Relaxed surfaces of GaHf4N2TlPb (Pmn21)

Miller indices refer to the conventional cell with roughly a = 3.3 Å, b = 17.4 Å, c = 5.6 Å. A slab's termination, or an adsorbate's site, needn't be the most stable one. Unless it was free, the lattice is the bulk crystal's, which may come from another functional.

A (010) slab (2 Ga, 8 Hf, 4 N, 2 Pb and 2 Tl atoms), relaxed in r2SCAN:
18
Lattice="3.2508 0 0 0 5.6263 0 0 0 29.4285" pbc="T T F"
Pb 1.625 0.962 7.317
Tl 0 3.732 7.534
Hf 0 1.868 10.068
Hf 1.625 4.695 10.067
N 1.625 2.816 11.298
N 0 5.623 11.301
Hf 1.625 0.939 12.546
Hf 0 3.75 12.546
Ga 0 1.872 14.715
Ga 1.625 4.686 14.714
Hf 1.625 0.937 16.883
Hf 0 3.752 16.883
N 0 0.003 18.131
N 1.625 2.809 18.127
Hf 0 1.882 19.361
Hf 1.625 4.681 19.36
Tl 1.625 0.918 21.895
Pb 0 3.775 22.111
